Relaxed structures from a DFT study of interstitial H near the interface of pseudomorphic Al0.25Ga0.75N on GaN(0001)

They can include metastable forms and reference structures, such as a clean host or a free molecule. Learned potentials proposed many of the starting structures, and made any amorphous part.

A periodic cell (Al20Ga140HN160, charge -1), relaxed in r2SCAN:
321
Lattice="12.7344 0 0 0 11.0283 0 0 0 25.7721" pbc="T T T"
N 0.004 1.839 0.715
N 3.187 1.838 0.668
N 6.37 1.839 0.715
N 9.554 1.837 0.668
N 1.594 4.593 0.715
N 4.78 4.593 0.715
N 7.96 4.594 0.712
N 11.148 4.594 0.712
N 0.004 7.352 0.669
N 3.187 7.354 0.716
N 6.37 7.352 0.669
N 9.554 7.354 0.712
N 1.597 10.108 0.715
N 4.776 10.108 0.715
N 7.964 10.107 0.716
N 11.144 10.107 0.716
Ga 1.6 0.922 1.336
Ga 4.773 0.922 1.337
Ga 7.967 0.922 1.335
Ga 11.14 0.922 1.335
Ga 0.003 3.676 1.347
Ga 3.187 3.67 1.337
Ga 6.37 3.676 1.347
Ga 9.554 3.67 1.333
Ga 1.59 6.436 1.336
Ga 4.783 6.436 1.336
Ga 7.957 6.435 1.334
Ga 11.15 6.435 1.334
Ga 0.003 9.184 1.336
Ga 3.187 9.19 1.349
Ga 6.37 9.184 1.336
Ga 9.554 9.189 1.347
N 1.597 0.919 3.293
N 4.776 0.919 3.293
N 7.963 0.92 3.292
N 11.144 0.92 3.292
N 0.003 3.676 3.299
N 3.187 3.673 3.293
N 6.37 3.676 3.299
N 9.554 3.674 3.29
N 1.593 6.434 3.292
N 4.78 6.434 3.292
N 7.96 6.434 3.291
N 11.148 6.434 3.291
N 0.004 9.188 3.292
N 3.187 9.19 3.301
N 6.37 9.188 3.292
N 9.554 9.19 3.3
Ga 0.003 1.837 3.929
Ga 3.187 1.837 3.934
Ga 6.37 1.837 3.929
Ga 9.554 1.838 3.931
Ga 1.596 4.595 3.929
Ga 4.778 4.595 3.929
Ga 7.963 4.595 3.928
Ga 11.145 4.595 3.928
Ga 0.003 7.352 3.932
Ga 3.187 7.351 3.93
Ga 6.37 7.352 3.932
Ga 9.554 7.351 3.928
Ga 1.594 10.109 3.93
Ga 4.779 10.109 3.93
Ga 7.961 10.109 3.929
Ga 11.147 10.109 3.929
N 0.004 1.837 5.883
N 3.187 1.837 5.886
N 6.369 1.837 5.883
N 9.554 1.838 5.883
N 1.596 4.595 5.883
N 4.778 4.595 5.883
N 7.962 4.595 5.882
N 11.146 4.595 5.882
N 0.004 7.352 5.885
N 3.187 7.352 5.883
N 6.37 7.352 5.885
N 9.554 7.352 5.882
N 1.595 10.109 5.884
N 4.778 10.109 5.884
N 7.961 10.109 5.882
N 11.146 10.109 5.882
Ga 1.595 0.918 6.524
Ga 4.778 0.918 6.524
Ga 7.962 0.918 6.521
Ga 11.146 0.918 6.521
Ga 0.004 3.675 6.522
Ga 3.187 3.676 6.523
Ga 6.37 3.675 6.522
Ga 9.554 3.676 6.521
Ga 1.596 6.433 6.523
Ga 4.777 6.433 6.523
Ga 7.962 6.433 6.521
Ga 11.146 6.433 6.521
Ga 0.003 9.19 6.523
Ga 3.187 9.189 6.526
Ga 6.37 9.19 6.523
Ga 9.554 9.191 6.522
N 1.595 0.917 8.475
N 4.777 0.917 8.475
N 7.961 0.919 8.47
N 11.146 0.919 8.47
N 0.004 3.675 8.475
N 3.186 3.674 8.473
N 6.368 3.675 8.475
N 9.553 3.676 8.47
N 1.596 6.434 8.473
N 4.777 6.434 8.473
N 7.961 6.434 8.471
N 11.146 6.434 8.471
N 0.004 9.191 8.473
N 3.186 9.189 8.48
N 6.369 9.191 8.473
N 9.553 9.193 8.475
Ga 0.003 1.834 9.115
Ga 3.187 1.837 9.116
Ga 6.37 1.834 9.115
Ga 9.554 1.837 9.111
Ga 1.597 4.597 9.115
Ga 4.776 4.597 9.115
Ga 7.963 4.596 9.112
Ga 11.145 4.596 9.112
Ga 3.187 7.35 9.122
Ga 0.004 7.353 9.114
Ga 6.369 7.353 9.114
Ga 9.554 7.352 9.113
Ga 1.593 10.108 9.121
Ga 4.779 10.108 9.121
Ga 7.959 10.111 9.116
Ga 11.149 10.111 9.116
N 0.004 1.83 11.063
N 3.187 1.836 11.065
N 6.369 1.83 11.063
N 9.554 1.836 11.057
N 1.601 4.599 11.064
N 4.772 4.599 11.064
N 7.962 4.595 11.059
N 11.145 4.596 11.059
N 3.186 7.347 11.073
N 0.005 7.353 11.06
N 6.368 7.353 11.06
N 9.554 7.354 11.06
N 1.592 10.107 11.073
N 4.78 10.107 11.073
N 7.955 10.115 11.065
N 11.152 10.115 11.065
Ga 1.596 0.917 11.716
Ga 4.777 0.917 11.716
Ga 7.965 0.923 11.718
Ga 11.142 0.923 11.718
Ga 0.008 3.673 11.689
Ga 3.186 3.674 11.714
Ga 6.364 3.673 11.689
Ga 9.553 3.674 11.705
Ga 1.59 6.434 11.72
Ga 4.782 6.434 11.72
Ga 7.96 6.435 11.706
Ga 11.147 6.435 11.706
Ga 0 9.186 11.72
Ga 3.186 9.187 11.708
Ga 6.372 9.186 11.72
Ga 9.553 9.199 11.691
N 9.553 3.644 13.648
N 0.019 3.667 13.62
N 6.353 3.667 13.62
N 7.932 6.452 13.65
N 11.175 6.452 13.65
N 9.553 9.214 13.622
N 1.627 0.929 13.671
N 4.746 0.929 13.671
N 7.995 0.947 13.672
N 11.112 0.947 13.672
N 3.186 3.635 13.669
N 1.559 6.451 13.676
N 4.814 6.451 13.676
N 3.186 9.184 13.651
N 6.374 9.151 13.676
N 12.732 9.15 13.676
Ga 0.005 1.84 14.291
Al 3.186 1.832 14.28
Ga 6.367 1.84 14.291
Al 9.553 1.859 14.297
Ga 1.593 4.591 14.292
Ga 4.779 4.591 14.292
Ga 7.948 4.588 14.266
Ga 11.159 4.589 14.266
Ga 3.186 7.346 14.301
Al 6.385 7.344 14.299
Al 12.721 7.344 14.299
Ga 9.553 7.372 14.267
Ga 1.592 10.101 14.297
Ga 4.78 10.101 14.297
Ga 7.965 10.118 14.295
Ga 11.141 10.118 14.295
N 3.186 1.828 16.172
N 0.02 1.862 16.245
N 6.353 1.862 16.245
N 9.553 1.883 16.187
N 7.852 4.534 16.175
N 11.254 4.534 16.175
N 1.579 4.573 16.245
N 4.793 4.574 16.245
N 6.402 7.334 16.188
N 12.705 7.334 16.188
N 9.553 7.484 16.176
N 7.986 10.12 16.248
N 11.12 10.12 16.248
N 3.186 7.378 16.253
N 1.624 10.077 16.25
N 4.748 10.077 16.251
Al 0.022 3.666 16.834
Al 6.35 3.666 16.834
Ga 1.567 6.436 16.85
Ga 4.806 6.436 16.85
Al 3.186 9.178 16.849
Ga 6.386 9.165 16.85
Al 9.553 9.221 16.834
Ga 12.721 9.165 16.85
Ga 1.601 0.908 16.851
Ga 4.771 0.908 16.851
Ga 7.977 0.953 16.851
Ga 11.13 0.953 16.851
Ga 3.186 3.665 16.852
Ga 9.553 3.798 16.884
Ga 8.065 6.376 16.884
Ga 11.042 6.376 16.884
H 9.554 5.516 17.487
N 0.001 3.676 18.736
N 6.37 3.676 18.736
N 3.186 9.19 18.744
N 9.553 9.189 18.736
N 1.629 0.94 18.811
N 4.743 0.939 18.811
N 7.991 0.932 18.815
N 11.116 0.931 18.815
N 3.186 3.637 18.812
N 1.567 6.452 18.813
N 4.805 6.452 18.813
N 0.009 9.157 18.814
N 6.362 9.157 18.814
N 9.553 3.596 18.865
N 7.892 6.473 18.866
N 11.215 6.474 18.865
Ga -0.001 1.847 19.408
Al 3.186 1.84 19.41
Ga 6.373 1.847 19.408
Al 9.553 1.818 19.425
Ga 1.585 4.592 19.408
Ga 4.787 4.593 19.408
Ga 7.966 4.598 19.413
Ga 11.14 4.598 19.412
Ga 9.553 7.348 19.412
Al 0.02 7.361 19.425
Ga 3.186 7.356 19.41
Al 6.353 7.361 19.425
Ga 1.6 10.109 19.41
Ga 4.772 10.109 19.41
Ga 7.966 10.1 19.407
Ga 11.141 10.1 19.407
N 3.186 1.839 21.303
N 9.553 1.824 21.32
N 0.015 7.358 21.319
N 6.358 7.358 21.319
N 0.003 1.876 21.374
N 6.369 1.876 21.374
N 1.562 4.576 21.374
N 4.811 4.576 21.374
N 7.926 4.574 21.383
N 11.18 4.574 21.382
N 3.186 7.391 21.375
N 9.553 7.392 21.383
N 1.629 10.093 21.375
N 4.743 10.093 21.375
N 7.993 10.087 21.374
N 11.114 10.087 21.374
Ga 1.601 0.924 21.971
Ga 4.771 0.924 21.971
Ga 7.965 0.918 21.975
Ga 11.142 0.918 21.975
Al 0.002 3.676 21.974
Ga 3.186 3.67 21.97
Al 6.37 3.676 21.974
Ga 9.553 3.665 21.966
Ga 1.592 6.436 21.977
Ga 4.781 6.436 21.977
Ga 7.952 6.438 21.966
Ga 11.155 6.438 21.966
Ga 0.005 9.186 21.976
Al 3.186 9.191 21.974
Ga 6.367 9.186 21.976
Al 9.553 9.189 21.974
N 1.63 0.939 23.933
N 4.742 0.939 23.933
N 7.994 0.938 23.936
N 11.113 0.938 23.936
N 3.186 3.635 23.932
N 9.553 3.634 23.933
N 0.004 3.675 23.871
N 6.368 3.675 23.871
N 1.562 6.452 23.937
N 4.811 6.452 23.937
N 7.925 6.454 23.933
N 11.181 6.454 23.933
N 0.004 9.152 23.937
N 3.186 9.19 23.87
N 6.369 9.152 23.937
N 9.553 9.192 23.872
Ga 0.004 1.842 24.531
Al 3.186 1.838 24.54
Ga 6.369 1.842 24.531
Al 9.554 1.838 24.538
Ga 1.591 4.592 24.532
Ga 4.781 4.592 24.532
Ga 7.959 4.593 24.526
Ga 11.148 4.593 24.526
Al 0.003 7.352 24.539
Ga 3.186 7.356 24.533
Al 6.37 7.352 24.539
Ga 9.554 7.355 24.526
Ga 1.599 10.108 24.531
Ga 4.774 10.108 24.532
Ga 7.965 10.107 24.533
Ga 11.142 10.107 24.533

A periodic cell (Al20Ga140HN160, charge -1), relaxed in r2SCAN:
321
Lattice="12.7344 0 0 0 11.0283 0 0 0 25.7721" pbc="T T T"
N 0.001 1.844 0.714
N 3.184 1.843 0.671
N 6.367 1.844 0.714
N 9.551 1.842 0.668
N 1.591 4.599 0.715
N 4.777 4.599 0.715
N 7.957 4.598 0.716
N 11.145 4.598 0.716
N 0.001 7.356 0.67
N 3.184 7.358 0.714
N 6.367 7.356 0.67
N 9.551 7.357 0.714
N 1.594 10.112 0.715
N 4.773 10.112 0.715
N 7.96 10.112 0.713
N 11.142 10.112 0.713
Ga 1.597 0.926 1.336
Ga 4.771 0.926 1.336
Ga 7.964 0.926 1.334
Ga 11.138 0.926 1.334
Ga 0.001 3.68 1.348
Ga 3.184 3.675 1.337
Ga 6.367 3.68 1.348
Ga 9.551 3.673 1.336
Ga 1.587 6.44 1.337
Ga 4.78 6.44 1.337
Ga 7.954 6.44 1.336
Ga 11.148 6.44 1.336
Ga 0 9.188 1.335
Ga 3.184 9.194 1.349
Ga 6.367 9.188 1.335
Ga 9.551 9.194 1.345
N 1.594 0.924 3.293
N 4.773 0.924 3.293
N 7.961 0.924 3.292
N 11.141 0.924 3.292
N 0.001 3.68 3.3
N 3.184 3.678 3.293
N 6.367 3.68 3.3
N 9.551 3.678 3.293
N 1.59 6.438 3.293
N 4.777 6.438 3.293
N 7.957 6.438 3.292
N 11.145 6.438 3.292
N 0 9.192 3.292
N 3.184 9.194 3.301
N 6.367 9.192 3.292
N 9.551 9.194 3.299
Ga 0 1.841 3.929
Ga 3.184 1.842 3.933
Ga 6.367 1.841 3.929
Ga 9.551 1.842 3.932
Ga 1.593 4.599 3.931
Ga 4.774 4.599 3.931
Ga 7.96 4.599 3.929
Ga 11.142 4.599 3.929
Ga 0 7.356 3.933
Ga 3.184 7.355 3.931
Ga 6.367 7.356 3.933
Ga 9.551 7.355 3.928
Ga 1.591 10.114 3.93
Ga 4.776 10.114 3.93
Ga 7.958 10.114 3.928
Ga 11.143 10.114 3.928
N 0.001 1.842 5.883
N 3.184 1.842 5.886
N 6.367 1.842 5.883
N 9.551 1.842 5.885
N 1.593 4.599 5.884
N 4.775 4.599 5.884
N 7.959 4.599 5.883
N 11.143 4.599 5.883
N 0.001 7.356 5.885
N 3.184 7.355 5.884
N 6.367 7.356 5.885
N 9.551 7.356 5.881
N 1.592 10.114 5.883
N 4.776 10.114 5.883
N 7.958 10.113 5.882
N 11.143 10.113 5.882
Ga 1.592 0.923 6.523
Ga 4.775 0.923 6.523
Ga 7.958 0.923 6.522
Ga 11.143 0.923 6.522
Ga 0 3.68 6.523
Ga 3.184 3.68 6.526
Ga 6.367 3.68 6.523
Ga 9.551 3.681 6.523
Ga 1.593 6.436 6.524
Ga 4.775 6.436 6.524
Ga 7.959 6.437 6.521
Ga 11.142 6.437 6.521
Ga 0.001 9.194 6.522
Ga 3.184 9.194 6.523
Ga 6.367 9.194 6.522
Ga 9.551 9.194 6.521
N 1.592 0.923 8.473
N 4.775 0.923 8.473
N 7.958 0.924 8.472
N 11.144 0.924 8.472
N 0.001 3.68 8.476
N 3.184 3.679 8.477
N 6.366 3.68 8.476
N 9.551 3.683 8.473
N 1.593 6.435 8.475
N 4.774 6.435 8.475
N 7.959 6.437 8.471
N 11.142 6.437 8.471
N 0.002 9.193 8.473
N 3.184 9.193 8.475
N 6.365 9.193 8.473
N 9.551 9.194 8.473
Ga 0.001 1.841 9.116
Ga 3.184 1.841 9.119
Ga 6.366 1.841 9.116
Ga 9.551 1.843 9.111
Ga 1.593 4.598 9.121
Ga 4.774 4.598 9.121
Ga 7.959 4.601 9.117
Ga 11.143 4.601 9.117
Ga 0 7.354 9.113
Ga 3.184 7.354 9.118
Ga 6.367 7.354 9.113
Ga 9.551 7.354 9.114
Ga 1.592 10.115 9.115
Ga 4.775 10.115 9.115
Ga 7.957 10.114 9.112
Ga 11.144 10.114 9.112
N 0.003 1.841 11.065
N 3.184 1.84 11.068
N 6.365 1.841 11.065
N 9.551 1.846 11.055
N 1.594 4.597 11.072
N 4.773 4.597 11.072
N 7.957 4.604 11.066
N 11.144 4.604 11.066
N 0.001 7.351 11.058
N 3.184 7.352 11.069
N 6.367 7.351 11.058
N 9.551 7.352 11.062
N 1.594 10.117 11.063
N 4.774 10.117 11.063
N 7.954 10.114 11.06
N 11.148 10.114 11.059
Ga 1.591 0.924 11.72
Ga 4.776 0.924 11.72
Ga 7.96 0.925 11.706
Ga 11.142 0.925 11.706
Ga 3.184 3.675 11.719
Ga 6.369 3.678 11.71
Ga 9.551 3.686 11.704
Ga 12.732 3.678 11.71
Ga 1.59 6.435 11.715
Ga 4.777 6.435 11.715
Ga 7.96 6.441 11.719
Ga 11.142 6.441 11.719
Ga 0.006 9.188 11.701
Ga 3.184 9.194 11.702
Ga 6.361 9.188 11.701
Ga 9.551 9.194 11.693
N 9.551 3.664 13.648
N 0.018 9.147 13.643
N 6.349 9.147 13.643
N 3.183 9.19 13.644
N 9.551 9.2 13.625
N 1.618 0.941 13.675
N 4.749 0.941 13.675
N 7.991 0.942 13.65
N 11.11 0.942 13.65
N 3.184 3.639 13.673
N 6.372 3.677 13.652
N 12.729 3.677 13.652
N 1.563 6.447 13.67
N 4.804 6.447 13.67
N 7.932 6.465 13.673
N 11.17 6.465 13.673
Al 3.184 1.836 14.285
Ga 6.383 1.835 14.316
Ga 12.718 1.835 14.316
Al 9.551 1.86 14.254
Ga 1.589 4.59 14.296
Ga 4.778 4.59 14.296
Ga 7.962 4.608 14.296
Ga 11.14 4.608 14.296
Al 0.003 7.355 14.276
Ga 3.184 7.352 14.292
Al 6.364 7.355 14.276
Ga 9.551 7.384 14.319
Ga 1.593 10.11 14.29
Ga 4.775 10.11 14.29
Ga 7.943 10.106 14.261
Ga 11.158 10.105 14.261
N 9.551 1.923 16.111
N 3.184 1.833 16.176
N 1.56 4.567 16.25
N 4.807 4.568 16.25
N 7.925 4.608 16.249
N 11.177 4.608 16.249
N 0.016 7.342 16.168
N 6.352 7.342 16.168
N 3.184 7.384 16.248
N 1.639 10.094 16.243
N 4.729 10.094 16.243
N 7.904 10.054 16.172
N 11.197 10.053 16.172
N 6.396 1.865 16.263
N 12.706 1.865 16.263
N 9.551 7.456 16.27
Ga 1.579 0.927 16.849
Ga 4.789 0.927 16.849
Al 6.381 3.668 16.848
Ga 9.551 3.695 16.84
Al 12.721 3.668 16.848
Ga 0.022 9.176 16.836
Al 3.184 9.192 16.847
Ga 6.345 9.176 16.836
Ga 8.066 0.864 16.88
Ga 11.036 0.864 16.881
Ga 3.184 3.661 16.852
Ga 1.586 6.427 16.851
Ga 4.782 6.427 16.851
Ga 7.966 6.473 16.852
Ga 11.136 6.474 16.852
Al 9.551 9.356 16.891
H 9.551 11.012 17.491
N 0.007 3.684 18.744
N 6.36 3.684 18.744
N 3.184 9.193 18.741
N 1.632 0.941 18.812
N 4.736 0.941 18.812
N 3.184 3.641 18.813
N 9.551 3.639 18.808
N 7.922 6.448 18.815
N 11.18 6.448 18.815
N 1.561 6.457 18.811
N 4.807 6.457 18.811
N 9.551 9.147 18.801
N 0 9.155 18.805
N 6.367 9.155 18.805
N 7.954 0.964 18.864
N 11.148 0.964 18.864
Al 3.184 1.839 19.409
Al 9.551 1.834 19.417
Ga 0.016 1.855 19.423
Ga 6.351 1.855 19.423
Ga 1.587 4.598 19.411
Ga 4.781 4.598 19.411
Ga 7.952 4.59 19.407
Ga 11.15 4.59 19.407
Ga 9.551 7.341 19.427
Ga 3.184 7.364 19.409
Al 6.37 7.357 19.409
Al 12.732 7.357 19.409
Ga 1.594 10.11 19.407
Ga 4.774 10.11 19.407
Ga 7.972 10.115 19.416
Ga 11.13 10.115 19.416
N 3.184 1.842 21.304
N 9.551 1.844 21.314
N 0.001 7.355 21.304
N 6.367 7.356 21.304
N 0.012 1.885 21.39
N 6.356 1.885 21.39
N 1.561 4.582 21.375
N 4.807 4.582 21.375
N 7.924 4.577 21.375
N 11.178 4.577 21.375
N 3.184 7.395 21.373
N 9.551 7.38 21.393
N 1.625 10.094 21.373
N 4.742 10.094 21.373
N 7.989 10.092 21.385
N 11.113 10.092 21.385
Ga 1.601 0.926 21.976
Ga 4.766 0.926 21.976
Ga 7.961 0.928 21.968
Ga 11.141 0.928 21.968
Al 0.003 3.682 21.978
Ga 3.184 3.672 21.972
Al 6.364 3.682 21.978
Ga 9.551 3.673 21.973
Ga 1.586 6.442 21.971
Ga 4.781 6.442 21.971
Ga 7.951 6.436 21.976
Ga 11.151 6.436 21.976
Ga 0 9.187 21.973
Al 3.184 9.195 21.971
Ga 6.367 9.187 21.973
Al 9.551 9.189 21.971
N 1.629 0.942 23.937
N 4.739 0.942 23.937
N 7.993 0.944 23.934
N 11.109 0.944 23.934
N 3.184 3.639 23.934
N 9.551 3.641 23.936
N 0.001 3.682 23.874
N 6.366 3.682 23.874
N 1.558 6.457 23.933
N 4.809 6.458 23.933
N 7.921 6.456 23.937
N 11.18 6.456 23.937
N 0.002 9.153 23.935
N 3.184 9.194 23.869
N 6.365 9.153 23.935
N 9.551 9.193 23.871
Ga 0.001 1.846 24.529
Al 3.184 1.842 24.543
Ga 6.367 1.846 24.529
Al 9.551 1.842 24.538
Ga 1.589 4.598 24.532
Ga 4.778 4.598 24.532
Ga 7.955 4.597 24.533
Ga 11.146 4.597 24.533
Al 0.001 7.356 24.541
Ga 3.184 7.361 24.53
Al 6.366 7.356 24.541
Ga 9.551 7.36 24.529
Ga 1.596 10.11 24.532
Ga 4.771 10.11 24.532
Ga 7.963 10.111 24.528
Ga 11.139 10.111 24.528

A periodic cell (Al20Ga140HN160, charge +1), relaxed in r2SCAN:
321
Lattice="12.7344 0 0 0 11.0283 0 0 0 25.7721" pbc="T T T"
N 3.181 1.839 0.671
N 6.365 1.841 0.714
N 9.549 1.839 0.671
N 12.732 1.842 0.715
N 1.588 4.596 0.716
N 4.775 4.596 0.717
N 7.955 4.596 0.717
N 11.142 4.596 0.716
N 3.182 7.356 0.715
N 6.365 7.354 0.668
N 9.548 7.356 0.715
N 12.732 7.355 0.671
N 1.591 10.111 0.713
N 4.771 10.11 0.713
N 7.959 10.11 0.713
N 11.139 10.111 0.713
Ga 1.595 0.923 1.346
Ga 4.768 0.923 1.344
Ga 7.961 0.923 1.344
Ga 11.135 0.923 1.346
Ga 3.182 3.671 1.345
Ga 9.548 3.671 1.345
Ga 1.585 6.439 1.345
Ga 4.779 6.439 1.345
Ga 7.951 6.439 1.345
Ga 11.145 6.439 1.345
Ga 6.365 9.186 1.343
Ga 12.732 9.187 1.344
Ga 6.365 3.677 1.357
Ga 12.732 3.678 1.358
Ga 3.182 9.193 1.355
Ga 9.548 9.193 1.355
N 1.591 0.921 3.297
N 4.771 0.921 3.296
N 7.958 0.921 3.296
N 11.139 0.921 3.297
N 3.181 3.675 3.297
N 6.365 3.676 3.304
N 9.549 3.675 3.296
N 12.732 3.677 3.305
N 1.588 6.435 3.297
N 4.775 6.435 3.296
N 7.955 6.435 3.296
N 11.142 6.435 3.296
N 3.181 9.191 3.303
N 6.365 9.189 3.295
N 9.549 9.191 3.303
N 12.732 9.189 3.296
Ga 3.182 1.838 3.939
Ga 6.365 1.837 3.935
Ga 9.548 1.838 3.939
Ga 12.732 1.838 3.936
Ga 1.591 4.596 3.936
Ga 4.772 4.596 3.935
Ga 7.957 4.596 3.935
Ga 11.139 4.596 3.936
Ga 3.181 7.352 3.935
Ga 6.365 7.353 3.938
Ga 9.548 7.352 3.935
Ga 12.732 7.353 3.939
Ga 1.589 10.11 3.936
Ga 4.774 10.11 3.934
Ga 7.956 10.11 3.934
Ga 11.141 10.11 3.935
N 3.181 1.838 5.891
N 6.365 1.837 5.888
N 9.549 1.838 5.891
N 12.732 1.837 5.89
N 1.59 4.595 5.889
N 4.773 4.595 5.889
N 7.957 4.595 5.889
N 11.14 4.595 5.889
N 3.181 7.351 5.889
N 6.365 7.352 5.89
N 9.549 7.351 5.889
N 12.732 7.352 5.891
N 1.589 10.109 5.889
N 4.773 10.109 5.888
N 7.956 10.109 5.888
N 11.141 10.109 5.889
Ga 1.589 0.918 6.525
Ga 4.774 0.918 6.524
Ga 7.956 0.918 6.524
Ga 11.14 0.918 6.525
Ga 3.181 3.676 6.525
Ga 6.365 3.675 6.524
Ga 9.548 3.676 6.525
Ga 12.732 3.676 6.525
Ga 1.59 6.432 6.525
Ga 4.773 6.433 6.524
Ga 7.957 6.433 6.524
Ga 11.14 6.432 6.525
Ga 3.181 9.19 6.524
Ga 6.365 9.19 6.524
Ga 9.548 9.19 6.524
Ga 12.732 9.19 6.524
N 1.589 0.917 8.48
N 4.773 0.917 8.479
N 7.956 0.917 8.479
N 11.14 0.917 8.48
N 3.181 3.675 8.48
N 6.365 3.674 8.481
N 9.548 3.675 8.48
N 12.732 3.674 8.483
N 1.59 6.431 8.48
N 4.773 6.432 8.479
N 7.956 6.432 8.479
N 11.14 6.431 8.48
N 3.181 9.188 8.481
N 6.365 9.189 8.479
N 9.548 9.188 8.481
N 12.732 9.188 8.479
Ga 3.182 1.836 9.109
Ga 6.365 1.835 9.112
Ga 9.548 1.836 9.109
Ga 12.732 1.835 9.113
Ga 1.591 4.594 9.114
Ga 4.772 4.594 9.112
Ga 7.957 4.594 9.112
Ga 11.139 4.594 9.113
Ga 3.182 7.349 9.112
Ga 9.548 7.349 9.112
Ga 6.365 7.351 9.11
Ga 12.732 7.351 9.11
Ga 1.589 10.107 9.112
Ga 4.774 10.108 9.113
Ga 7.955 10.108 9.113
Ga 11.141 10.107 9.112
N 3.183 1.835 11.065
N 6.365 1.833 11.07
N 9.547 1.835 11.065
N 12.732 1.832 11.074
N 1.592 4.594 11.074
N 4.772 4.594 11.07
N 7.958 4.594 11.07
N 11.138 4.594 11.074
N 3.182 7.347 11.071
N 6.365 7.35 11.066
N 9.548 7.347 11.071
N 12.732 7.35 11.066
N 1.587 10.106 11.071
N 4.776 10.108 11.071
N 7.954 10.108 11.071
N 11.142 10.106 11.071
Ga 1.594 0.915 11.699
Ga 4.773 0.916 11.703
Ga 7.957 0.916 11.703
Ga 11.136 0.915 11.699
Ga 3.184 3.671 11.7
Ga 6.365 3.673 11.692
Ga 9.545 3.671 11.7
Ga 12.732 3.673 11.692
Ga 1.588 6.433 11.702
Ga 4.775 6.431 11.703
Ga 7.954 6.431 11.703
Ga 11.141 6.434 11.702
Ga 3.182 9.187 11.693
Ga 6.365 9.185 11.704
Ga 9.547 9.187 11.693
Ga 12.732 9.185 11.704
N 6.364 3.672 13.644
N 3.182 9.186 13.645
N 9.547 9.186 13.645
N 1.625 0.929 13.665
N 4.743 0.933 13.667
N 7.986 0.933 13.667
N 11.105 0.929 13.665
N 3.185 3.635 13.665
N 9.544 3.635 13.665
N 12.732 3.67 13.651
N 4.804 6.448 13.668
N 7.925 6.448 13.668
N 1.559 6.45 13.668
N 11.17 6.45 13.668
N 12.732 9.15 13.671
N 6.365 9.151 13.668
Al 3.185 1.833 14.262
Ga 6.365 1.835 14.277
Al 9.545 1.833 14.262
Ga 12.732 1.82 14.253
Ga 1.599 4.595 14.26
Ga 4.776 4.593 14.276
Ga 7.953 4.593 14.276
Ga 11.13 4.595 14.26
Ga 3.185 7.35 14.277
Al 6.365 7.35 14.267
Ga 9.545 7.35 14.276
Al 12.732 7.348 14.267
Ga 1.591 10.102 14.276
Ga 4.774 10.106 14.278
Ga 7.955 10.106 14.278
Ga 11.138 10.102 14.276
N 3.183 1.834 16.163
N 9.547 1.834 16.163
N 12.732 1.844 16.225
N 6.365 1.871 16.239
N 1.562 4.569 16.228
N 4.805 4.575 16.238
N 7.925 4.575 16.238
N 11.167 4.569 16.228
N 6.365 7.35 16.165
N 12.732 7.343 16.171
N 3.183 7.384 16.241
N 9.547 7.384 16.241
N 1.621 10.085 16.241
N 4.742 10.088 16.239
N 7.987 10.088 16.239
N 11.109 10.085 16.241
Al 12.732 3.639 16.712
Ga 1.604 0.913 16.825
Ga 4.771 0.917 16.838
Ga 7.958 0.917 16.838
Ga 11.126 0.913 16.825
Ga 3.188 3.665 16.83
Al 6.365 3.672 16.832
Ga 9.541 3.665 16.829
Ga 1.593 6.434 16.831
Ga 4.783 6.434 16.84
Ga 7.947 6.434 16.84
Ga 11.137 6.434 16.831
Al 3.184 9.188 16.834
Ga 6.365 9.18 16.84
Al 9.545 9.188 16.834
Ga 12.732 9.178 16.838
H 12.73 4.815 18.417
N 6.365 3.67 18.727
N 12.732 3.812 18.666
N 3.178 9.197 18.729
N 9.551 9.197 18.729
N 4.741 0.934 18.799
N 7.989 0.934 18.799
N 1.617 0.962 18.793
N 11.113 0.962 18.793
N 3.211 3.628 18.796
N 9.519 3.628 18.796
N 1.557 6.436 18.805
N 11.172 6.436 18.805
N 4.806 6.453 18.801
N 7.924 6.453 18.801
N 6.365 9.151 18.799
N 12.732 9.152 18.801
Al 3.197 1.834 19.411
Ga 6.365 1.84 19.409
Al 9.533 1.834 19.411
Ga 12.732 1.765 19.436
Ga 4.804 4.596 19.411
Ga 7.926 4.596 19.411
Ga 3.189 7.371 19.408
Al 6.365 7.356 19.407
Ga 9.54 7.371 19.408
Al 12.732 7.356 19.418
Ga 1.597 10.102 19.408
Ga 4.772 10.105 19.409
Ga 7.957 10.105 19.409
Ga 11.132 10.102 19.408
Ga 1.727 4.613 19.482
Ga 11.002 4.613 19.483
N 3.184 1.842 21.295
N 9.546 1.842 21.295
N 12.732 1.898 21.349
N 6.365 7.354 21.295
N 12.732 7.355 21.3
N 6.365 1.879 21.364
N 1.568 4.578 21.39
N 4.807 4.579 21.366
N 7.923 4.579 21.366
N 11.162 4.579 21.39
N 3.18 7.395 21.363
N 9.55 7.395 21.363
N 1.621 10.101 21.361
N 4.74 10.092 21.364
N 7.989 10.092 21.364
N 11.109 10.1 21.361
Ga 1.607 0.928 21.981
Ga 4.771 0.921 21.977
Ga 7.959 0.921 21.977
Ga 11.123 0.928 21.981
Ga 3.2 3.662 22
Al 6.365 3.677 21.98
Ga 9.529 3.662 22
Al 12.732 3.688 21.986
Ga 4.782 6.442 21.978
Ga 7.948 6.442 21.978
Ga 1.586 6.454 21.991
Ga 11.144 6.455 21.991
Al 3.183 9.196 21.975
Ga 6.365 9.184 21.976
Al 9.547 9.196 21.975
Ga 12.732 9.191 21.978
N 1.622 0.945 23.926
N 4.738 0.941 23.928
N 7.992 0.942 23.928
N 11.108 0.945 23.926
N 3.184 3.637 23.939
N 9.546 3.637 23.939
N 6.365 3.679 23.867
N 12.732 3.68 23.866
N 1.555 6.457 23.934
N 4.807 6.456 23.928
N 7.923 6.456 23.928
N 11.175 6.457 23.934
N 3.18 9.194 23.863
N 6.365 9.152 23.927
N 9.55 9.194 23.863
N 12.732 9.154 23.927
Ga 6.365 1.845 24.54
Ga 12.732 1.847 24.544
Ga 1.587 4.596 24.544
Ga 4.781 4.598 24.544
Ga 7.949 4.598 24.544
Ga 11.143 4.596 24.544
Ga 3.184 7.362 24.541
Al 6.365 7.356 24.546
Ga 9.546 7.362 24.541
Ga 1.594 10.11 24.539
Ga 4.77 10.109 24.538
Ga 7.96 10.109 24.538
Ga 11.136 10.11 24.539
Al 3.183 1.838 24.551
Al 9.547 1.838 24.551
Al 12.732 7.357 24.551
